Relaxed point defects in Hf5In3 (P63/mcm)

Each is one defect in a periodic cell, named by the atoms that it adds and removes. Nearby atoms may have rearranged, and its site needn't be the most stable one. Unless it was free, the lattice is the bulk crystal's, which may come from another functional.

One interstitial O atom (Hf10In6O, net moment 1.2 μB), relaxed in r2SCAN with the lattice free:
17
Lattice="0 0 -5.7404 -4.1897 -7.2567 0 -4.1897 7.2567 0" pbc="T T T"
Hf -4.188 -2.42 -5.738
O -8.377 -0.001 -5.738
Hf -4.188 2.418 -5.738
Hf -5.151 -5.588 -4.322
In -6.711 -2.887 -4.29
Hf -6.45 -0.001 -4.322
In -3.331 -0.001 -4.29
In -6.711 2.886 -4.29
Hf -5.151 5.587 -4.322
Hf -4.188 -2.42 -2.868
Hf -4.188 2.418 -2.868
In -5.854 -4.371 -1.445
Hf -7.414 -1.669 -1.413
In -5.045 -0.001 -1.445
Hf -1.925 -0.001 -1.413
Hf -7.414 1.668 -1.413
In -5.854 4.37 -1.445
